Relaxed surfaces of AgBiS2 (C2/c)

Miller indices refer to the conventional cell with roughly a = 7.0 Å, b = 4.1 Å, c = 12.7 Å, beta = 97.1°. A slab's termination, or an adsorbate's site, needn't be the most stable one. Unless it was free, the lattice is the bulk crystal's, which may come from another functional.

A (11-3) slab (12 Ag, 12 Bi and 24 S atoms), relaxed in r2SCAN+rVV10 with the first 16 atoms held:
48
Lattice="8.0562 0 0 0.2832 15.8389 0 0 0 20.5145" pbc="T T F"
S 1.371 12.674 10.024
S 5.399 12.674 10.024
S 1.385 8.672 10.118
S 5.413 8.672 10.118
Bi 3.294 10.774 10.203
Bi 7.322 10.774 10.203
Bi 3.073 2.936 10.311
Bi 7.102 2.936 10.311
Ag 3.184 6.855 10.257
Ag 7.212 6.855 10.257
Ag 3.325 14.775 10.257
Ag 7.354 14.775 10.257
S 0.955 5.038 10.396
S 4.983 5.038 10.396
S 0.969 1.037 10.49
S 4.997 1.037 10.49
S 3.68 10.822 7.402
S 7.707 10.821 7.401
Ag 1.487 12.595 7.413
Ag 5.514 12.598 7.414
S 2.697 2.88 7.525
S 6.726 2.881 7.526
S 3.577 6.704 7.504
S 7.605 6.704 7.505
Bi 1.261 8.631 7.475
Bi 5.289 8.63 7.475
Ag 1.117 4.783 7.612
Ag 5.144 4.783 7.611
S 3.005 14.675 7.719
S 7.033 14.675 7.718
Bi 1.018 0.791 7.758
Bi 5.046 0.791 7.758
Bi 1.321 12.92 12.756
Bi 5.35 12.92 12.757
S 3.646 14.874 12.796
S 7.674 14.874 12.796
Ag 1.223 8.927 12.903
Ag 5.252 8.928 12.903
Bi 1.079 5.08 13.04
Bi 5.107 5.08 13.04
S 2.79 7.006 13.01
S 6.819 7.006 13.01
S 3.67 10.829 12.988
S 7.699 10.83 12.989
Ag 0.853 1.115 13.101
Ag 4.882 1.113 13.101
S 2.689 2.889 13.113
S 6.716 2.888 13.113

A (11-3) slab with O added as an adsorbate (12 Ag, 12 Bi, 1 O and 24 S atoms), relaxed in r2SCAN+rVV10 with the first 28 atoms held:
49
Lattice="8.0562 0 0 0.2832 15.8389 0 0 0 20.5145" pbc="T T F"
Bi 1.261 8.631 6.225
Bi 5.289 8.63 6.225
S 3.68 10.822 6.152
S 7.707 10.821 6.151
Ag 1.487 12.595 6.163
Ag 5.514 12.598 6.164
S 2.697 2.88 6.275
S 6.726 2.881 6.276
S 3.577 6.704 6.254
S 7.605 6.704 6.255
Ag 1.117 4.783 6.362
Ag 5.144 4.783 6.361
Bi 1.018 0.791 6.508
Bi 5.046 0.791 6.508
S 3.005 14.675 6.469
S 7.033 14.675 6.468
S 1.371 12.674 8.774
S 5.399 12.674 8.774
S 1.385 8.672 8.868
S 5.413 8.672 8.868
Ag 3.184 6.855 9.007
Ag 7.212 6.855 9.007
Bi 3.294 10.774 8.953
Bi 7.322 10.774 8.953
Ag 3.325 14.775 9.007
Ag 7.354 14.775 9.007
Bi 3.073 2.936 9.061
Bi 7.102 2.936 9.061
S 0.998 0.965 9.065
S 5.004 0.962 9.061
S 0.953 4.952 9.412
S 5.051 4.926 9.473
Bi 1.3 12.881 11.502
Bi 5.339 12.937 11.5
S 7.641 14.801 11.508
S 3.583 14.875 11.544
S 2.89 7.08 11.697
Ag 1.264 8.965 11.663
Ag 5.305 9.023 11.668
S 3.637 10.832 11.731
S 7.668 10.822 11.745
Ag 1.099 0.971 11.798
Ag 4.761 1.066 11.827
S 6.895 2.292 11.811
S 6.898 7.133 11.797
S 2.786 2.91 11.899
Bi 1.172 5.101 11.998
Bi 5.146 5.292 12.053
O 6.925 3.872 12.282

A (11-3) slab with O added as an adsorbate (12 Ag, 12 Bi, 1 O and 24 S atoms), relaxed in r2SCAN+rVV10 with the first 28 atoms held:
49
Lattice="8.0562 0 0 0.2832 15.8389 0 0 0 20.5145" pbc="T T F"
Bi 1.261 8.631 6.225
Bi 5.289 8.63 6.225
S 3.68 10.822 6.152
S 7.707 10.821 6.151
Ag 1.487 12.595 6.163
Ag 5.514 12.598 6.164
S 2.697 2.88 6.275
S 6.726 2.881 6.276
S 3.577 6.704 6.254
S 7.605 6.704 6.255
Ag 1.117 4.783 6.362
Ag 5.144 4.783 6.361
Bi 1.018 0.791 6.508
Bi 5.046 0.791 6.508
S 3.005 14.675 6.469
S 7.033 14.675 6.468
S 1.371 12.674 8.774
S 5.399 12.674 8.774
S 1.385 8.672 8.868
S 5.413 8.672 8.868
Ag 3.184 6.855 9.007
Ag 7.212 6.855 9.007
Bi 3.294 10.774 8.953
Bi 7.322 10.774 8.953
Ag 3.325 14.775 9.007
Ag 7.354 14.775 9.007
Bi 3.073 2.936 9.061
Bi 7.102 2.936 9.061
S 0.978 0.926 9.09
S 5.046 0.972 9.063
S 0.996 4.944 9.299
S 5.011 4.927 9.318
S 3.84 15.023 11.429
Bi 5.415 12.763 11.532
Bi 1.258 12.899 11.536
S 7.461 14.694 11.525
Ag 1.338 8.895 11.65
S 6.884 6.984 11.722
Ag 5.29 8.904 11.656
S 3.57 10.688 11.721
S 7.658 10.746 11.749
Ag 0.809 1.068 11.822
Ag 4.97 1.211 11.815
S 2.905 6.884 11.752
S 2.77 2.848 11.853
S 6.856 2.8 11.872
Bi 1.159 4.986 11.905
Bi 5.17 5.063 11.919
O 2.473 14.935 12.265

A (11-3) slab with O added as an adsorbate (12 Ag, 12 Bi, 1 O and 24 S atoms), relaxed in r2SCAN+rVV10 with the first 28 atoms held:
49
Lattice="8.0562 0 0 0.2832 15.8389 0 0 0 20.5145" pbc="T T F"
Bi 1.261 8.631 6.225
Bi 5.289 8.63 6.225
S 3.68 10.822 6.152
S 7.707 10.821 6.151
Ag 1.487 12.595 6.163
Ag 5.514 12.598 6.164
S 2.697 2.88 6.275
S 6.726 2.881 6.276
S 3.577 6.704 6.254
S 7.605 6.704 6.255
Ag 1.117 4.783 6.362
Ag 5.144 4.783 6.361
Bi 1.018 0.791 6.508
Bi 5.046 0.791 6.508
S 3.005 14.675 6.469
S 7.033 14.675 6.468
S 1.371 12.674 8.774
S 5.399 12.674 8.774
S 1.385 8.672 8.868
S 5.413 8.672 8.868
Ag 3.184 6.855 9.007
Ag 7.212 6.855 9.007
Bi 3.294 10.774 8.953
Bi 7.322 10.774 8.953
Ag 3.325 14.775 9.007
Ag 7.354 14.775 9.007
Bi 3.073 2.936 9.061
Bi 7.102 2.936 9.061
S 5.016 0.95 9.091
S 0.957 0.955 9.064
S 0.993 4.954 9.309
S 4.962 4.895 9.458
Bi 1.342 12.821 11.511
Bi 5.359 12.827 11.512
S 3.705 14.82 11.528
Ag 5.135 8.736 11.631
S 7.689 14.818 11.563
S 2.902 7.04 11.742
S 6.917 6.954 11.71
Ag 1.205 8.851 11.664
S 3.673 10.793 11.741
S 7.708 10.778 11.739
Ag 1.215 0.633 11.805
Ag 5.389 0.793 11.775
S 2.515 2.726 11.832
S 7.081 2.886 11.865
Bi 1.048 5.23 11.923
Bi 5.277 4.792 12.05
O 4.044 2.706 12.34

A (11-3) slab with S added as an adsorbate (12 Ag, 12 Bi and 25 S atoms), relaxed in r2SCAN+rVV10 with the first 28 atoms held:
49
Lattice="8.0562 0 0 0.2832 15.8389 0 0 0 20.5145" pbc="T T F"
Bi 1.261 8.631 6.225
Bi 5.289 8.63 6.225
S 3.68 10.822 6.152
S 7.707 10.821 6.151
Ag 1.487 12.595 6.163
Ag 5.514 12.598 6.164
S 2.697 2.88 6.275
S 6.726 2.881 6.276
S 3.577 6.704 6.254
S 7.605 6.704 6.255
Ag 1.117 4.783 6.362
Ag 5.144 4.783 6.361
Bi 1.018 0.791 6.508
Bi 5.046 0.791 6.508
S 3.005 14.675 6.469
S 7.033 14.675 6.468
S 1.371 12.674 8.774
S 5.399 12.674 8.774
S 1.385 8.672 8.868
S 5.413 8.672 8.868
Ag 3.184 6.855 9.007
Ag 7.212 6.855 9.007
Bi 3.294 10.774 8.953
Bi 7.322 10.774 8.953
Ag 3.325 14.775 9.007
Ag 7.354 14.775 9.007
Bi 3.073 2.936 9.061
Bi 7.102 2.936 9.061
S 0.99 0.929 9.112
S 5.026 0.952 9.063
S 0.996 4.937 9.305
S 5.052 4.937 9.313
Bi 5.433 12.73 11.539
S 7.363 14.576 11.502
S 3.894 15.079 11.502
Ag 1.31 8.899 11.637
Bi 1.259 12.871 11.556
S 2.986 6.874 11.732
S 6.96 7.081 11.705
Ag 5.257 8.896 11.652
S 3.456 10.587 11.708
Ag 5.123 1.195 11.791
S 2.946 2.981 11.847
S 7.596 10.808 11.787
S 6.962 2.799 11.858
Bi 1.223 4.988 11.91
Bi 5.202 5.144 11.912
Ag 0.885 1.226 12.035
S 2.428 15.128 12.973

A (11-3) slab with S added as an adsorbate (12 Ag, 12 Bi and 25 S atoms), relaxed in r2SCAN+rVV10 with the first 28 atoms held:
49
Lattice="8.0562 0 0 0.2832 15.8389 0 0 0 20.5145" pbc="T T F"
Bi 1.261 8.631 6.225
Bi 5.289 8.63 6.225
S 3.68 10.822 6.152
S 7.707 10.821 6.151
Ag 1.487 12.595 6.163
Ag 5.514 12.598 6.164
S 2.697 2.88 6.275
S 6.726 2.881 6.276
S 3.577 6.704 6.254
S 7.605 6.704 6.255
Ag 1.117 4.783 6.362
Ag 5.144 4.783 6.361
Bi 1.018 0.791 6.508
Bi 5.046 0.791 6.508
S 3.005 14.675 6.469
S 7.033 14.675 6.468
S 1.371 12.674 8.774
S 5.399 12.674 8.774
S 1.385 8.672 8.868
S 5.413 8.672 8.868
Ag 3.184 6.855 9.007
Ag 7.212 6.855 9.007
Bi 3.294 10.774 8.953
Bi 7.322 10.774 8.953
Ag 3.325 14.775 9.007
Ag 7.354 14.775 9.007
Bi 3.073 2.936 9.061
Bi 7.102 2.936 9.061
S 0.999 0.943 9.075
S 4.938 0.9 9.088
S 0.924 4.915 9.303
S 5.016 4.933 9.312
Ag 5.214 8.789 11.635
Ag 1.199 8.896 11.635
Bi 1.372 12.921 11.557
S 7.729 14.866 11.574
S 3.838 15.085 11.616
S 2.816 6.952 11.694
S 3.703 10.721 11.733
Bi 5.394 12.791 11.742
Ag 1.018 0.985 11.787
Ag 5.132 1.168 11.813
S 6.873 6.967 11.759
S 7.723 10.909 11.816
S 2.751 2.842 11.874
S 6.859 2.902 11.892
Bi 1.144 4.992 11.922
Bi 5.18 5.031 11.92
S 3.629 14.052 13.439

A (11-3) slab with S added as an adsorbate (12 Ag, 12 Bi and 25 S atoms), relaxed in r2SCAN+rVV10 with the first 28 atoms held:
49
Lattice="8.0562 0 0 0.2832 15.8389 0 0 0 20.5145" pbc="T T F"
Bi 1.261 8.631 6.225
Bi 5.289 8.63 6.225
S 3.68 10.822 6.152
S 7.707 10.821 6.151
Ag 1.487 12.595 6.163
Ag 5.514 12.598 6.164
S 2.697 2.88 6.275
S 6.726 2.881 6.276
S 3.577 6.704 6.254
S 7.605 6.704 6.255
Ag 1.117 4.783 6.362
Ag 5.144 4.783 6.361
Bi 1.018 0.791 6.508
Bi 5.046 0.791 6.508
S 3.005 14.675 6.469
S 7.033 14.675 6.468
S 1.371 12.674 8.774
S 5.399 12.674 8.774
S 1.385 8.672 8.868
S 5.413 8.672 8.868
Ag 3.184 6.855 9.007
Ag 7.212 6.855 9.007
Bi 3.294 10.774 8.953
Bi 7.322 10.774 8.953
Ag 3.325 14.775 9.007
Ag 7.354 14.775 9.007
Bi 3.073 2.936 9.061
Bi 7.102 2.936 9.061
S 0.992 0.942 9.091
S 4.99 0.942 9.107
S 0.952 4.948 9.258
S 5.018 4.927 9.3
S 3.507 14.404 11.368
S 7.687 14.815 11.531
Ag 1.126 8.733 11.643
Bi 5.442 12.616 11.566
Bi 1.206 12.777 11.562
S 2.884 6.974 11.709
S 6.857 6.968 11.728
Ag 5.146 8.744 11.67
S 7.555 10.605 11.711
S 3.643 10.705 11.741
S 2.774 2.987 11.818
Ag 1.046 0.98 11.892
S 6.922 2.864 11.861
Bi 5.2 4.986 11.908
Bi 1.161 5.052 11.876
Ag 5.104 1.275 12.106
S 3.634 15.671 12.978

A (11-3) slab with S added as an adsorbate (12 Ag, 12 Bi and 25 S atoms), relaxed in r2SCAN+rVV10 with the first 28 atoms held:
49
Lattice="8.0562 0 0 0.2832 15.8389 0 0 0 20.5145" pbc="T T F"
Bi 1.261 8.631 6.225
Bi 5.289 8.63 6.225
S 3.68 10.822 6.152
S 7.707 10.821 6.151
Ag 1.487 12.595 6.163
Ag 5.514 12.598 6.164
S 2.697 2.88 6.275
S 6.726 2.881 6.276
S 3.577 6.704 6.254
S 7.605 6.704 6.255
Ag 1.117 4.783 6.362
Ag 5.144 4.783 6.361
Bi 1.018 0.791 6.508
Bi 5.046 0.791 6.508
S 3.005 14.675 6.469
S 7.033 14.675 6.468
S 1.371 12.674 8.774
S 5.399 12.674 8.774
S 1.385 8.672 8.868
S 5.413 8.672 8.868
Ag 3.184 6.855 9.007
Ag 7.212 6.855 9.007
Bi 3.294 10.774 8.953
Bi 7.322 10.774 8.953
Ag 3.325 14.775 9.007
Ag 7.354 14.775 9.007
Bi 3.073 2.936 9.061
Bi 7.102 2.936 9.061
S 0.985 0.939 9.067
S 4.995 0.963 9.063
S 0.955 4.936 9.288
S 5.005 4.935 9.287
S 3.58 14.865 11.494
S 7.575 14.966 11.61
S 2.846 6.909 11.684
S 6.887 6.93 11.687
Ag 1.324 8.937 11.702
Ag 5.513 9.041 11.661
S 3.623 10.663 11.732
Ag 5.177 0.77 11.757
Ag 0.977 0.971 11.808
S 2.765 2.796 11.836
S 6.759 2.8 11.844
S 7.651 10.74 11.782
Bi 1.145 12.946 11.754
Bi 1.138 4.969 11.899
Bi 5.154 5.002 11.898
Bi 4.479 12.862 12.877
S 2.295 12.92 14.139

A (11-3) slab (12 Ag, 12 Bi and 24 S atoms), relaxed in r2SCAN+rVV10 with the first 28 atoms held:
48
Lattice="8.0562 0 0 0.2832 15.8389 0 0 0 20.5145" pbc="T T F"
Bi 1.261 8.631 6.225
Bi 5.289 8.63 6.225
S 3.68 10.822 6.152
S 7.707 10.821 6.151
Ag 1.487 12.595 6.163
Ag 5.514 12.598 6.164
S 2.697 2.88 6.275
S 6.726 2.881 6.276
S 3.577 6.704 6.254
S 7.605 6.704 6.255
Ag 1.117 4.783 6.362
Ag 5.144 4.783 6.361
Bi 1.018 0.791 6.508
Bi 5.046 0.791 6.508
S 3.005 14.675 6.469
S 7.033 14.675 6.468
S 1.371 12.674 8.774
S 5.399 12.674 8.774
S 1.385 8.672 8.868
S 5.413 8.672 8.868
Ag 3.184 6.855 9.007
Ag 7.212 6.855 9.007
Bi 3.294 10.774 8.953
Bi 7.322 10.774 8.953
Ag 3.325 14.775 9.007
Ag 7.354 14.775 9.007
Bi 3.073 2.936 9.061
Bi 7.102 2.936 9.061
S 0.971 0.947 9.065
S 5.003 0.948 9.065
S 0.962 4.937 9.309
S 4.987 4.936 9.309
Bi 1.342 12.893 11.505
Bi 5.369 12.894 11.504
S 3.673 14.847 11.536
S 7.701 14.843 11.538
S 6.861 6.929 11.74
Ag 1.306 8.895 11.658
Ag 5.337 8.903 11.652
S 3.715 10.784 11.735
S 7.745 10.78 11.741
Ag 0.888 1.055 11.768
Ag 4.923 1.052 11.771
S 2.832 6.926 11.753
S 2.714 2.801 11.872
S 6.741 2.8 11.864
Bi 1.119 5.005 11.916
Bi 5.145 5.008 11.915

A (11-3) slab (12 Ag, 12 Bi and 24 S atoms), relaxed in HSE06+D4 with the first 28 atoms held:
48
Lattice="8.0562 0 0 0.2832 15.8389 0 0 0 20.5145" pbc="T T F"
Bi 1.261 8.631 6.225
Bi 5.289 8.63 6.225
S 3.68 10.822 6.152
S 7.707 10.821 6.151
Ag 1.487 12.595 6.163
Ag 5.514 12.598 6.164
S 2.697 2.88 6.275
S 6.726 2.881 6.276
S 3.577 6.704 6.254
S 7.605 6.704 6.255
Ag 1.117 4.783 6.362
Ag 5.144 4.783 6.361
Bi 1.018 0.791 6.508
Bi 5.046 0.791 6.508
S 3.005 14.675 6.469
S 7.033 14.675 6.468
S 1.371 12.674 8.774
S 5.399 12.674 8.774
S 1.385 8.672 8.868
S 5.413 8.672 8.868
Ag 3.184 6.855 9.007
Ag 7.212 6.855 9.007
Bi 3.294 10.774 8.953
Bi 7.322 10.774 8.953
Ag 3.325 14.775 9.007
Ag 7.354 14.775 9.007
Bi 3.073 2.936 9.061
Bi 7.102 2.936 9.061
S 0.948 0.985 9.04
S 4.976 0.985 9.04
S 0.931 4.902 9.308
S 4.959 4.902 9.308
Bi 1.351 12.891 11.458
Bi 5.38 12.891 11.458
S 3.71 14.826 11.512
S 7.738 14.826 11.512
S 2.776 6.895 11.726
S 6.804 6.895 11.727
Ag 1.258 8.872 11.665
Ag 5.288 8.872 11.666
S 3.744 10.818 11.708
S 7.773 10.818 11.709
Ag 4.917 1.048 11.771
Ag 0.888 1.05 11.771
S 2.682 2.819 11.842
S 6.709 2.817 11.842
Bi 1.1 4.98 11.881
Bi 5.127 4.98 11.88

A (11-3) slab with O added as an adsorbate (12 Ag, 12 Bi, 1 O and 24 S atoms), relaxed in HSE06+D4 with the first 28 atoms held:
49
Lattice="8.0562 0 0 0.2832 15.8389 0 0 0 20.5145" pbc="T T F"
Bi 1.261 8.631 6.225
Bi 5.289 8.63 6.225
S 3.68 10.822 6.152
S 7.707 10.821 6.151
Ag 1.487 12.595 6.163
Ag 5.514 12.598 6.164
S 2.697 2.88 6.275
S 6.726 2.881 6.276
S 3.577 6.704 6.254
S 7.605 6.704 6.255
Ag 1.117 4.783 6.362
Ag 5.144 4.783 6.361
Bi 1.018 0.791 6.508
Bi 5.046 0.791 6.508
S 3.005 14.675 6.469
S 7.033 14.675 6.468
S 1.371 12.674 8.774
S 5.399 12.674 8.774
S 1.385 8.672 8.868
S 5.413 8.672 8.868
Ag 3.184 6.855 9.007
Ag 7.212 6.855 9.007
Bi 3.294 10.774 8.953
Bi 7.322 10.774 8.953
Ag 3.325 14.775 9.007
Ag 7.354 14.775 9.007
Bi 3.073 2.936 9.061
Bi 7.102 2.936 9.061
S 0.979 0.999 9.044
S 4.994 1 9.038
S 0.936 4.923 9.409
S 5.028 4.887 9.475
Bi 1.298 12.882 11.457
Bi 5.347 12.924 11.456
S 3.609 14.826 11.511
S 7.648 14.779 11.493
S 2.833 7.043 11.698
Ag 1.281 8.984 11.666
Ag 5.294 8.997 11.677
S 3.661 10.84 11.696
S 7.689 10.843 11.706
Ag 1.044 0.991 11.808
Ag 4.703 1.048 11.845
S 6.834 2.277 11.774
S 6.854 7.085 11.77
S 2.749 2.91 11.862
Bi 1.148 5.089 11.963
Bi 5.124 5.262 12.021
O 6.87 3.838 12.263

A (11-3) slab with S added as an adsorbate (12 Ag, 12 Bi and 25 S atoms), relaxed in HSE06+D4 with the first 28 atoms held:
49
Lattice="8.0562 0 0 0.2832 15.8389 0 0 0 20.5145" pbc="T T F"
Bi 1.261 8.631 6.225
Bi 5.289 8.63 6.225
S 3.68 10.822 6.152
S 7.707 10.821 6.151
Ag 1.487 12.595 6.163
Ag 5.514 12.598 6.164
S 2.697 2.88 6.275
S 6.726 2.881 6.276
S 3.577 6.704 6.254
S 7.605 6.704 6.255
Ag 1.117 4.783 6.362
Ag 5.144 4.783 6.361
Bi 1.018 0.791 6.508
Bi 5.046 0.791 6.508
S 3.005 14.675 6.469
S 7.033 14.675 6.468
S 1.371 12.674 8.774
S 5.399 12.674 8.774
S 1.385 8.672 8.868
S 5.413 8.672 8.868
Ag 3.184 6.855 9.007
Ag 7.212 6.855 9.007
Bi 3.294 10.774 8.953
Bi 7.322 10.774 8.953
Ag 3.325 14.775 9.007
Ag 7.354 14.775 9.007
Bi 3.073 2.936 9.061
Bi 7.102 2.936 9.061
S 5.007 0.984 9.038
S 0.971 0.955 9.083
S 0.975 4.905 9.296
S 5.028 4.898 9.314
Bi 5.434 12.746 11.49
Bi 1.243 12.835 11.507
S 7.368 14.528 11.482
S 3.922 15.072 11.463
Ag 1.362 8.929 11.638
S 2.955 6.827 11.707
S 6.905 7.033 11.687
Ag 5.257 8.9 11.659
S 3.471 10.614 11.67
S 7.585 10.804 11.745
Ag 5.113 1.21 11.796
S 6.947 2.811 11.826
S 2.913 2.983 11.815
Bi 1.205 4.969 11.867
Bi 5.18 5.13 11.877
Ag 0.901 1.254 12.025
S 2.418 15.086 12.878
